Relaxed structures from a DFT study of interstitial O near the interface of amorphous HfO2 on amorphous In3GaZn2O8

They can include metastable forms and reference structures, such as a clean host or a free molecule. Learned potentials proposed many of the starting structures, and made any amorphous part.

A periodic cell (Ga10Hf40In30O161Zn20, charge -1, net moment 1 μB), relaxed in HSE06:
261
Lattice="11 0 0 0 11 0 0 0 26.6804" pbc="T T T"
O 4.349 5.828 0.307
In 1.731 9.255 0.253
O 5.031 0.085 0.572
O 3.496 8.316 0.72
Ga 0.818 4.094 0.755
In 9.628 1.856 0.936
O 10.519 5.418 0.948
Zn 5.035 1.938 1.133
O 0.447 7.783 1.119
O 7.035 5.35 1.407
Zn 6.917 7.436 1.405
O 7.423 9.684 1.457
O 8.874 7.384 1.578
In 9.607 9.424 1.78
In 1.885 0.955 1.935
O 0.595 2.61 1.92
O 0.688 10.221 1.888
O 1.954 5.083 1.958
In 4.845 9.547 1.964
In 3.659 6.558 2.093
Zn 7.2 0.448 2.24
In 8.891 5.294 2.342
Zn 5.942 4.167 2.403
Ga 0.735 6.462 2.412
O 9.224 0.438 2.47
O 3.538 2.17 2.454
O 6.442 2.317 2.505
O 5.381 7.652 2.747
O 9.161 3.232 2.759
O 3.096 10.422 2.928
Zn 3.016 3.849 3.265
O 2.118 7.37 3.275
O 4.606 5.059 3.417
O 5.758 10.739 3.535
O 10.488 5.986 3.664
In 1.504 9.261 3.676
Zn 4.187 0.857 3.854
O 10.234 9.114 3.874
Zn 7.759 2.449 3.959
In 10.99 3.355 3.994
O 7.878 5.636 4.229
O 0.641 1.284 4.303
In 9.912 0.132 4.508
In 5.743 6.588 4.647
In 9.205 7.403 4.644
O 1.831 4.009 4.744
O 7.982 0.689 4.932
O 7.249 8.107 4.856
In 6.599 9.948 5.298
O 3.436 1.311 5.515
O 9.772 3.661 5.622
O 7.034 3.097 5.669
O 3.8 6.903 5.657
O 1.805 9.306 5.725
Ga 8.062 4.654 5.835
In 1.493 1.083 6.249
In 2.571 5.263 6.215
O 6.288 5.516 6.334
O 4.702 9.702 6.297
O 10.605 0.007 6.512
O 9.861 7.902 6.533
Ga 3.309 8.466 6.488
Ga 4.223 0.388 6.918
In 7.583 1.42 6.935
Zn 5.477 3.587 6.858
Zn 0.275 9.147 6.957
O 7.397 10.355 7.182
O 5.53 1.564 7.39
O 8.783 5.285 7.434
O 3.808 4.255 7.477
O 0.978 5.483 7.465
In 10.536 3.94 7.651
O 2.696 0.25 7.905
O 0.81 2.218 7.902
Ga 9.099 7.021 7.912
O 9.041 2.286 8.048
Zn 6.318 6.032 8.16
O 2.766 8.085 8.207
In 10.254 0.551 8.551
O 7.489 7.532 8.706
O 6.3 4.058 8.789
O 0.429 9.741 8.839
Zn 1.431 6.691 8.958
In 6.989 9.629 9.06
O 10.353 6.99 9.262
Zn 5.396 1.299 9.412
Zn 2.082 1.893 9.351
In 4.272 4.43 9.529
In 2.573 9.743 9.511
O 5 10.37 9.542
O 7.263 1.235 9.715
In 7.982 3.325 9.737
O 8.988 10.014 9.703
O 9.983 4.196 9.768
O 5.229 6.386 9.821
O 3.945 2.42 9.868
O 2.619 5.609 10.207
Ga 10.441 8.77 10.22
O 10.372 1.169 10.502
O 2.268 0.404 10.73
Ga 9.733 5.863 10.74
O 1.275 8.001 10.653
In 6.948 7.02 10.986
O 1.597 2.917 11.142
O 7.948 5.224 11.148
In 3.726 7.125 11.133
O 6.625 9.049 11.139
In 8.48 0.542 11.244
O 9.094 7.617 11.295
O 3.546 9.105 11.452
Ga 5.132 10.088 11.523
In 10.564 2.987 11.591
Zn 0.704 0.339 11.826
O 8.466 2.667 11.757
In 3.52 1.878 11.905
O 10.727 9.645 12.023
O 4.016 4.029 12.082
In 1.991 4.724 12.062
O 10.825 5.199 12.11
O 5.388 0.854 12.195
O 5.364 6.726 12.544
In 1.242 8.266 12.713
Zn 7.968 4.157 12.895
O 8.039 10.678 13.04
O 10.776 1.459 13.137
O 2.558 6.537 13.065
In 9.055 8.754 13.053
Ga 4.911 5.072 13.269
O 2.592 0.992 13.554
O 5.163 9.82 13.613
O 6.341 4.112 13.834
O 10.626 7.448 13.795
O 1.151 3.857 13.872
Zn 5.8 8.019 14.014
O 7.668 7.73 14.105
Hf 6.309 0.393 14.206
Hf 10.891 5.52 14.282
Zn 3.327 10.331 14.29
O 9.155 4.497 14.382
O 2.226 8.741 14.473
Zn 9.73 0.691 14.68
Hf 1.145 1.983 14.689
O 4.25 5.291 14.99
O 5.2 1.931 15.081
Hf 3.034 7.002 15.276
O 8.009 0.491 15.405
O 0.433 10.908 15.357
Zn 8.217 6.744 15.607
O 10.402 2.4 15.66
O 1.395 5.863 15.665
O 4.813 7.954 15.707
Hf 5.753 3.917 15.803
O 5.767 10.699 16.109
O 2.413 2.339 16.217
O 9.935 5.929 16.172
O 3.051 10.642 16.258
O 7.444 2.861 16.412
Hf 9.251 3.844 16.431
O 6.867 5.487 16.418
Hf 1.286 9.725 16.714
Hf 4.248 1.164 16.774
O 2.229 7.843 17.021
O 7.606 7.973 17.092
Hf 5.765 8.94 17.214
Hf 7.767 0.978 17.329
O 4.504 3.435 17.33
O 10.679 8.291 17.401
Hf 0.565 6.408 17.502
O 0.155 4.126 17.586
O 9.45 10.722 17.696
Hf 2.077 3.363 17.93
O 5.862 1.317 18.211
O 9.234 2.132 18.224
O 8.672 4.713 18.203
O 2.213 5.426 18.403
Hf 7.076 6.012 18.381
Hf 8.991 8.843 18.399
O 5.337 7.393 18.492
O 7.194 10.108 18.52
O 1.246 10.644 18.509
O 3.318 1.707 18.554
O 4.521 9.903 18.571
O 0.883 2.154 19.12
Hf 10.477 0.598 19.241
O 6.074 4.655 19.296
Hf 5.067 2.974 19.4
Hf 10.043 3.71 19.437
O 10.767 5.909 19.488
O 8.362 7.179 19.507
Hf 3.816 8.214 19.628
O 2.977 4 19.78
O 1.725 7.753 19.861
O 10.031 9.495 20.035
Hf 5.964 10.912 20.035
Hf 2.463 0.716 20.093
O 6.761 2.124 20.363
Hf 1.676 5.712 20.512
O 4.432 1.114 20.718
O 9.816 1.963 20.689
O 3.845 6.51 20.705
O 8.655 4.482 20.767
O 2.749 9.812 20.847
O 0.632 0.234 21.025
O 5.115 9.139 20.997
O 0.414 4.048 21.053
Hf 9.368 6.323 21.147
Hf 0.762 9.074 21.2
O 4.923 3.645 21.414
O 7.368 10.661 21.378
O 2.31 2.055 21.707
Hf 7.206 3.411 21.8
O 0.171 7.02 21.859
Hf 0.311 2.201 22.05
O 8.108 7.649 22.061
O 6.532 5.318 22.427
Hf 4.498 5.558 22.356
O 2.314 5.642 22.463
Hf 8.29 9.544 22.625
Hf 4.142 2.172 22.706
Hf 3.913 9.23 22.677
O 10.293 9.42 22.811
O 2.001 8.581 22.867
O 9.044 5.554 23.106
O 4.224 0.116 23.174
O 8.755 2.761 23.192
O 6.174 2.304 23.291
O 4.821 7.456 23.311
O 0.642 0.703 23.725
O 4.003 4.07 23.673
Hf 1.36 6.839 23.746
O 0.375 3.254 23.814
Hf 7.386 6.634 23.798
O 8.675 10.963 24.219
O 7.393 8.681 24.252
Hf 9.685 4.253 24.516
Hf 7.571 1.73 24.634
O 3.22 1.872 24.631
Hf 10.559 10.27 24.682
O 0.006 5.909 24.947
O 3.769 9.268 24.886
O 6.167 0.2 24.966
O 5.804 5.853 24.968
O 2.857 6.321 24.984
O 0.612 8.516 25.243
Hf 4.157 0.176 25.323
Hf 1.159 1.938 25.261
O 8.059 3.499 25.517
O 8.473 6.214 25.513
Hf 3.826 4.373 25.628
Hf 4.52 7.423 25.571
Hf 7.352 9.914 26.053
O 10.859 0.609 26.191
O 10.596 3.162 26.21
O 9.345 9.174 26.222
O 2.152 3.544 26.293
Zn 6.776 4.721 26.276
Hf 10.092 7.122 26.358
O 2.38 0.311 26.532
O 5.259 3.255 26.451
O 6.081 8.335 26.515
O 7.974 0.967 26.621

A periodic cell (Ga10Hf40In30O161Zn20, charge +2), relaxed in HSE06:
261
Lattice="11 0 0 0 11 0 0 0 26.6804" pbc="T T T"
In 1.733 9.251 0.3
O 4.377 5.796 0.351
O 5.063 0.034 0.561
O 3.5 8.294 0.738
Ga 0.816 4.087 0.768
O 10.501 5.4 0.941
In 9.624 1.842 0.959
Zn 5.056 1.891 1.143
O 0.432 7.775 1.126
O 7.034 5.316 1.421
Zn 6.909 7.404 1.437
O 7.429 9.679 1.475
O 8.865 7.368 1.583
In 9.609 9.413 1.8
O 0.586 2.604 1.92
O 0.688 10.211 1.912
In 1.871 0.951 1.984
O 1.947 5.074 1.968
In 4.842 9.53 1.994
In 3.66 6.536 2.127
Zn 7.207 0.417 2.314
O 3.545 2.156 2.446
Zn 5.941 4.145 2.442
In 8.889 5.272 2.355
Ga 0.735 6.458 2.421
O 9.227 0.423 2.475
O 6.44 2.292 2.519
O 9.161 3.213 2.764
O 5.384 7.635 2.763
O 3.1 10.411 2.94
Zn 3.02 3.826 3.273
O 2.116 7.359 3.289
O 4.603 5.041 3.446
O 5.759 10.715 3.561
O 10.489 5.965 3.667
In 1.516 9.25 3.704
Zn 4.205 0.858 3.846
O 10.244 9.103 3.886
Zn 7.765 2.445 3.964
In 10.99 3.362 3.987
O 7.881 5.63 4.233
O 0.656 1.278 4.277
In 9.924 0.128 4.503
In 9.214 7.392 4.649
In 5.752 6.584 4.657
O 1.834 3.977 4.755
O 7.992 0.679 4.928
O 7.261 8.094 4.875
In 6.618 9.933 5.318
O 3.447 1.321 5.501
O 9.778 3.663 5.623
O 7.046 3.095 5.668
O 3.815 6.9 5.667
O 1.832 9.297 5.75
Ga 8.068 4.653 5.838
In 1.506 1.12 6.221
In 2.581 5.263 6.191
O 6.295 5.505 6.336
O 4.725 9.697 6.324
O 10.633 0.024 6.5
O 9.872 7.91 6.533
Ga 3.336 8.458 6.506
Zn 5.474 3.585 6.825
Ga 4.235 0.392 6.887
In 7.601 1.425 6.921
Zn 0.282 9.156 6.939
O 7.433 10.362 7.19
O 5.543 1.561 7.374
O 8.784 5.29 7.444
O 3.802 4.235 7.459
O 0.995 5.5 7.453
In 10.56 3.958 7.618
O 2.717 0.276 7.9
O 0.826 2.23 7.902
Ga 9.117 7.028 7.907
O 9.055 2.299 8.05
Zn 6.355 6.036 8.145
O 2.826 8.081 8.245
In 10.277 0.562 8.522
O 7.513 7.544 8.73
O 6.301 4.063 8.779
O 0.452 9.755 8.827
Zn 1.452 6.702 8.933
In 7.006 9.655 9.058
Zn 2.161 1.854 9.268
O 10.373 7.008 9.26
Zn 5.4 1.308 9.37
In 4.28 4.44 9.49
In 2.585 9.763 9.491
O 5.005 10.372 9.565
O 7.262 1.227 9.696
In 7.987 3.337 9.69
O 10.014 4.232 9.747
O 9.009 10.019 9.712
O 5.274 6.387 9.817
O 3.955 2.432 9.854
O 2.642 5.627 10.204
Ga 10.472 8.79 10.203
O 10.403 1.167 10.479
O 1.292 8.02 10.643
O 2.306 0.428 10.72
Ga 9.764 5.892 10.725
In 7.006 7.056 10.944
In 3.784 7.163 11.048
O 7.983 5.25 11.14
In 8.49 0.551 11.207
O 6.648 9.073 11.174
O 1.633 2.934 11.269
O 9.151 7.642 11.318
In 10.577 3.013 11.451
O 3.553 9.115 11.499
Ga 5.141 10.114 11.509
O 8.496 2.678 11.703
Zn 0.734 0.402 11.804
In 3.553 1.891 11.882
O 4.055 4.038 12.045
O 10.781 9.706 12.029
In 2.04 4.771 12.065
O 10.844 5.208 12.128
O 5.409 0.866 12.221
O 5.424 6.728 12.558
In 1.33 8.368 12.671
Zn 8.003 4.147 12.841
O 2.65 6.59 13.01
In 9.133 8.816 13.046
O 8.111 10.743 13.05
O 10.82 1.58 13.116
Ga 5.062 5.011 13.174
O 2.598 1.042 13.556
O 5.189 9.844 13.642
O 6.396 3.981 13.817
O 10.733 7.517 13.806
Zn 5.947 8.093 13.926
O 1.271 4.119 14.098
O 7.781 7.797 14.137
Hf 6.333 0.411 14.199
Hf 10.83 5.59 14.22
Zn 3.346 10.399 14.292
O 9.114 4.607 14.362
O 2.285 8.782 14.461
Zn 9.698 0.806 14.575
Hf 1.162 2.112 14.611
O 4.325 5.231 14.892
Hf 3.313 6.996 14.966
O 5.19 1.882 15.129
O 0.401 10.997 15.334
O 8.033 0.519 15.401
O 10.429 2.489 15.617
Zn 8.216 6.723 15.6
O 4.914 7.942 15.652
Hf 5.767 3.858 15.794
O 1.636 6.196 15.878
O 2.423 2.181 16.194
O 10.023 5.935 16.162
O 5.814 10.689 16.15
O 3.056 10.54 16.305
O 7.457 2.842 16.424
Hf 9.226 3.856 16.424
O 6.923 5.432 16.401
Hf 1.19 9.819 16.608
O 2.073 7.368 16.697
Hf 4.287 1.091 16.838
O 7.62 7.918 17.117
Hf 5.8 8.929 17.238
Hf 7.784 0.951 17.327
O 4.506 3.365 17.305
O 10.71 8.264 17.428
O 0.202 4.159 17.586
Hf 0.393 6.335 17.691
O 9.461 10.703 17.681
Hf 2.073 3.248 17.823
O 9.255 2.132 18.207
O 8.756 4.755 18.192
O 2.44 5.355 18.229
O 5.902 1.284 18.27
Hf 7.112 6.006 18.371
Hf 8.989 8.842 18.424
O 1.228 10.677 18.422
O 5.326 7.387 18.504
O 7.204 10.059 18.53
O 3.34 1.762 18.63
O 4.523 9.893 18.576
O 0.884 2.16 19.102
Hf 10.489 0.586 19.233
O 6.051 4.686 19.254
Hf 5.13 2.977 19.441
O 2.683 4.5 19.394
Hf 10.103 3.68 19.464
O 8.4 7.162 19.521
O 10.801 5.869 19.553
Hf 3.861 8.207 19.708
O 1.718 7.728 19.762
O 10.051 9.485 20.02
Hf 2.481 0.701 20.136
Hf 5.966 10.869 20.071
O 6.763 2.244 20.435
O 4.464 1.07 20.747
O 9.827 1.964 20.689
O 8.695 4.49 20.719
Hf 1.633 5.804 20.754
O 3.751 6.544 20.822
O 2.751 9.78 20.835
O 0.632 0.204 21.003
O 5.144 9.125 21.032
O 0.436 4.036 21.112
Hf 9.337 6.321 21.217
Hf 0.754 9.084 21.218
O 4.507 3.693 21.282
O 7.409 10.666 21.366
O 2.288 1.993 21.724
Hf 7.412 3.399 21.894
O 0.169 7.017 21.869
Hf 0.296 2.175 22.114
O 8.069 7.619 22.087
O 6.499 5.206 22.411
Hf 4.488 5.497 22.416
O 2.273 5.635 22.614
Hf 4.137 2.165 22.716
Hf 3.92 9.195 22.736
Hf 8.271 9.529 22.658
O 10.28 9.399 22.808
O 1.999 8.569 22.86
O 8.969 5.465 23.098
O 4.215 0.089 23.179
O 6.191 2.333 23.241
O 8.86 2.671 23.209
O 4.858 7.427 23.345
O 0.613 0.698 23.733
O 4.024 4.034 23.72
O 0.411 3.257 23.843
Hf 7.323 6.609 23.833
Hf 1.362 6.893 23.899
O 8.66 10.939 24.222
O 7.369 8.659 24.268
O 3.203 1.839 24.619
Hf 9.716 4.235 24.558
Hf 7.555 1.699 24.655
Hf 10.539 10.263 24.71
O 3.771 9.238 24.898
O 6.156 0.198 24.954
O 5.767 5.796 24.978
O 10.959 5.917 24.959
O 2.837 6.332 25.077
Hf 4.144 0.159 25.338
Hf 1.169 1.916 25.291
O 0.621 8.523 25.261
O 8.036 3.503 25.46
O 8.436 6.221 25.509
Hf 4.529 7.407 25.63
Hf 3.844 4.347 25.682
Hf 7.328 9.911 26.088
O 10.859 0.584 26.206
O 10.582 3.141 26.218
O 9.326 9.166 26.228
O 2.15 3.525 26.308
Zn 6.771 4.684 26.303
O 5.266 3.194 26.44
Hf 10.039 7.12 26.4
O 2.384 0.302 26.549
O 6.098 8.298 26.535
O 7.976 0.97 26.606

A periodic cell (Ga10Hf40In30O161Zn20, charge +1, net moment 1 μB), relaxed in HSE06:
261
Lattice="11 0 0 0 11 0 0 0 26.6804" pbc="T T T"
O 4.382 5.817 0.336
In 1.736 9.265 0.283
O 5.068 0.053 0.543
O 3.501 8.312 0.725
Ga 0.824 4.101 0.762
O 10.514 5.421 0.937
In 9.634 1.852 0.953
Zn 5.072 1.907 1.126
O 0.429 7.8 1.125
O 7.047 5.331 1.416
Zn 6.914 7.418 1.422
O 7.437 9.7 1.466
O 8.867 7.383 1.574
In 9.615 9.426 1.794
O 0.603 2.616 1.921
O 0.698 10.232 1.905
In 1.895 0.964 1.95
O 1.956 5.091 1.961
In 4.857 9.543 1.97
In 3.67 6.554 2.111
Zn 7.218 0.433 2.306
O 3.561 2.171 2.438
Zn 5.95 4.155 2.425
In 8.902 5.288 2.354
Ga 0.742 6.475 2.412
O 9.237 0.438 2.48
O 6.452 2.305 2.517
O 9.174 3.227 2.768
O 5.393 7.649 2.758
O 3.112 10.427 2.925
Zn 3.029 3.843 3.26
O 2.126 7.378 3.275
O 4.616 5.055 3.433
O 5.768 10.726 3.553
O 10.5 5.987 3.663
In 1.526 9.27 3.691
Zn 4.211 0.867 3.841
O 10.251 9.115 3.885
Zn 7.777 2.452 3.967
In 0.005 3.361 3.993
O 7.896 5.634 4.238
O 0.66 1.285 4.299
In 9.933 0.133 4.514
O 1.849 3.994 4.746
In 5.765 6.586 4.653
In 9.227 7.402 4.657
O 8.001 0.684 4.938
O 7.272 8.101 4.87
In 6.624 9.94 5.312
O 3.458 1.322 5.502
O 9.796 3.664 5.632
O 7.066 3.094 5.68
O 3.823 6.899 5.664
O 1.837 9.304 5.74
Ga 8.088 4.656 5.844
In 1.518 1.106 6.239
In 2.597 5.256 6.202
O 6.313 5.512 6.34
O 4.731 9.699 6.312
O 10.64 0.015 6.518
O 9.891 7.901 6.545
Ga 3.341 8.461 6.495
Zn 5.499 3.583 6.832
Ga 4.249 0.395 6.89
In 7.615 1.419 6.942
Zn 0.3 9.152 6.955
O 7.432 10.354 7.193
O 5.557 1.558 7.391
O 3.827 4.23 7.462
O 8.806 5.283 7.452
O 1.011 5.484 7.465
In 10.568 3.945 7.642
O 2.734 0.271 7.902
O 0.839 2.222 7.915
Ga 9.141 7.018 7.925
O 9.071 2.286 8.07
Zn 6.374 6.037 8.155
O 2.821 8.084 8.229
In 10.298 0.55 8.551
O 7.536 7.532 8.737
O 6.335 4.06 8.783
O 0.472 9.736 8.848
Zn 1.464 6.704 8.936
In 7.023 9.629 9.063
Zn 2.158 1.879 9.308
O 10.394 6.984 9.278
Zn 5.405 1.285 9.396
In 4.322 4.428 9.494
In 2.617 9.757 9.497
O 5.024 10.35 9.572
O 7.272 1.223 9.713
In 8.004 3.324 9.729
O 9.026 10.005 9.714
O 10.028 4.206 9.779
O 5.287 6.389 9.819
O 3.979 2.429 9.884
O 2.679 5.619 10.181
Ga 10.49 8.77 10.228
O 10.408 1.143 10.513
O 2.311 0.42 10.707
O 1.31 7.979 10.669
Ga 9.784 5.865 10.758
In 7.003 7.031 10.988
In 3.78 7.147 11.081
In 8.491 0.526 11.22
O 1.633 2.916 11.209
O 8.001 5.231 11.168
O 6.69 9.069 11.176
O 9.161 7.615 11.324
In 10.584 2.979 11.518
O 3.565 9.104 11.49
Ga 5.164 10.081 11.534
O 8.498 2.655 11.744
Zn 0.757 0.352 11.819
In 3.541 1.867 11.919
In 2.044 4.758 12.003
O 10.784 9.664 12.042
O 4.029 4.005 12.108
O 5.413 0.843 12.232
O 10.887 5.164 12.156
O 5.38 6.71 12.534
In 1.303 8.293 12.714
Zn 8.012 4.141 12.89
O 2.54 6.508 13.107
In 9.098 8.776 13.062
O 8.17 10.754 13.096
O 10.857 1.546 13.154
Ga 4.962 5.047 13.253
O 2.59 0.86 13.511
O 5.217 9.785 13.615
O 6.386 4.086 13.83
O 10.662 7.487 13.819
O 1.226 3.79 13.97
Zn 5.828 7.98 14.011
O 7.703 7.737 14.098
Hf 6.301 0.388 14.23
Hf 10.893 5.586 14.286
Zn 3.409 10.25 14.309
O 9.226 4.456 14.378
Zn 9.593 0.742 14.537
O 2.251 8.71 14.509
Hf 1.144 1.6 14.791
O 4.277 5.254 14.974
O 5.216 1.908 15.101
Hf 3.057 6.941 15.257
O 0.337 10.785 15.325
O 7.964 0.462 15.458
Zn 8.211 6.752 15.611
O 10.43 2.31 15.691
O 1.421 5.76 15.655
O 4.811 7.918 15.698
Hf 5.783 3.905 15.797
O 2.468 2.321 16.122
O 5.681 10.661 16.102
O 9.951 5.959 16.154
O 2.957 10.714 16.231
O 7.482 2.858 16.41
Hf 9.295 3.808 16.414
O 6.873 5.487 16.406
Hf 1.276 9.663 16.729
Hf 4.29 1.145 16.809
O 2.189 7.78 17.013
O 7.606 7.948 17.106
Hf 5.764 8.906 17.213
O 4.556 3.371 17.315
Hf 7.796 0.993 17.369
O 10.661 8.279 17.399
Hf 0.529 6.411 17.496
O 0.194 4.156 17.561
O 9.448 10.734 17.725
Hf 2.061 3.3 17.784
O 9.261 2.157 18.232
O 8.717 4.727 18.164
O 2.486 5.391 18.17
O 5.905 1.287 18.263
Hf 7.116 6.006 18.369
Hf 8.977 8.858 18.417
O 5.315 7.406 18.508
O 4.481 9.912 18.538
O 7.179 10.072 18.51
O 1.243 10.648 18.486
O 3.321 1.789 18.595
O 0.887 2.176 19.082
Hf 10.487 0.618 19.247
O 6.025 4.729 19.275
Hf 5.144 2.993 19.427
Hf 10.116 3.737 19.431
O 2.661 4.544 19.351
O 10.846 5.897 19.451
O 8.39 7.183 19.514
Hf 3.776 8.223 19.618
O 1.675 7.783 19.84
O 10.027 9.502 20.039
Hf 5.924 10.822 20.038
Hf 2.475 0.732 20.112
O 6.786 2.32 20.425
O 4.473 1.098 20.714
O 9.827 2.007 20.691
O 8.7 4.538 20.691
Hf 1.604 5.846 20.711
O 3.723 6.566 20.764
O 2.747 9.82 20.839
O 0.624 0.246 21.015
O 5.105 9.113 20.973
O 0.423 4.076 21.106
Hf 9.35 6.358 21.171
Hf 0.743 9.124 21.218
O 4.469 3.709 21.254
O 7.359 10.663 21.361
O 2.291 2.02 21.714
Hf 7.445 3.442 21.884
O 0.154 7.032 21.876
Hf 0.298 2.214 22.098
O 8.081 7.637 22.081
Hf 4.465 5.516 22.346
O 6.484 5.228 22.396
O 2.273 5.661 22.586
Hf 8.259 9.549 22.647
Hf 4.145 2.189 22.69
Hf 3.913 9.21 22.689
O 10.268 9.422 22.816
O 1.99 8.599 22.864
O 8.957 5.462 23.073
O 4.224 0.103 23.154
O 6.204 2.365 23.225
O 8.88 2.683 23.212
O 4.838 7.435 23.314
O 0.608 0.721 23.73
O 4.037 4.066 23.698
O 0.421 3.285 23.842
Hf 7.326 6.618 23.804
Hf 1.366 6.907 23.869
O 8.651 10.955 24.222
O 7.351 8.676 24.256
Hf 9.719 4.261 24.545
Hf 7.558 1.728 24.64
O 3.209 1.861 24.599
Hf 10.536 10.284 24.702
O 6.158 0.226 24.942
O 10.965 5.939 24.947
O 3.777 9.256 24.876
O 5.785 5.833 24.979
O 2.837 6.351 25.068
Hf 4.149 0.174 25.307
Hf 1.171 1.938 25.275
O 0.614 8.54 25.258
O 8.041 3.528 25.454
O 8.449 6.242 25.488
Hf 4.532 7.428 25.6
Hf 3.848 4.372 25.657
Hf 7.326 9.934 26.074
O 10.864 0.605 26.205
O 10.588 3.161 26.218
O 9.322 9.184 26.221
O 2.161 3.543 26.3
Zn 6.776 4.71 26.293
O 5.271 3.225 26.436
Hf 10.046 7.141 26.384
O 2.392 0.318 26.532
O 6.087 8.331 26.54
O 7.977 0.992 26.603
